Relaxed crystal structures

Ni2GaO2(BO3) (Pbam), relaxed in r2SCAN+U:
{"group": "Pbam", "cell": {"a": 9.255, "b": 12.168, "c": 2.964}, "sites": [["Ni", "2a", 0, 0, 0], ["Ni", "2d", 0, 0.5, 0.5], ["Ni", "4g", 0.0012, 0.2816, 0], ["Ga", "4h", 0.2385, 0.8841, 0.5], ["B", "4h", 0.2288, 0.1389, 0.5], ["O", "4g", 0.11, 0.8567, 0], ["O", "4g", 0.1205, 0.4215, 0], ["O", "4h", 0.1231, 0.6403, 0.5], ["O", "4h", 0.1523, 0.0411, 0.5], ["O", "4h", 0.1543, 0.2376, 0.5]]}

NiTeO4 (P21/c), relaxed in r2SCANh:
{"group": "P2_1/c", "cell": {"a": 5.515, "b": 4.641, "c": 5.541, "beta": 113.34}, "sites": [["Ni", "2a", 0, 0, 0], ["Te", "2d", 0.5, 0, 0.5], ["O", "4e", 0.1742, 0.1823, 0.3614], ["O", "4e", 0.3527, 0.7174, 0.6701]]}

NiGeTeO6 (P312), relaxed in r2SCAN+U:
{"group": "P312", "cell": {"a": 4.97, "c": 4.457}, "sites": [["Ni", "1a", 0, 0, 0], ["Ge", "1d", "1/3", "2/3", 0.5], ["Te", "1f", "2/3", "1/3", 0.5], ["O", "6l", 0.0048, 0.3578, 0.2671]]}

NiGeTeO6 (P42nm), relaxed in r2SCAN+U:
{"group": "P4_2nm", "cell": {"a": 4.549, "c": 8.925}, "sites": [["Ni", "2a", 0, 0, 0], ["Ge", "2a", 0, 0, 0.3307], ["Te", "2a", 0, 0, 0.6668], ["O", "4c", 0.3135, 0.3135, -0.0033], ["O", "4c", 0.2971, 0.2971, 0.325], ["O", "4c", 0.3016, 0.3016, 0.675]]}
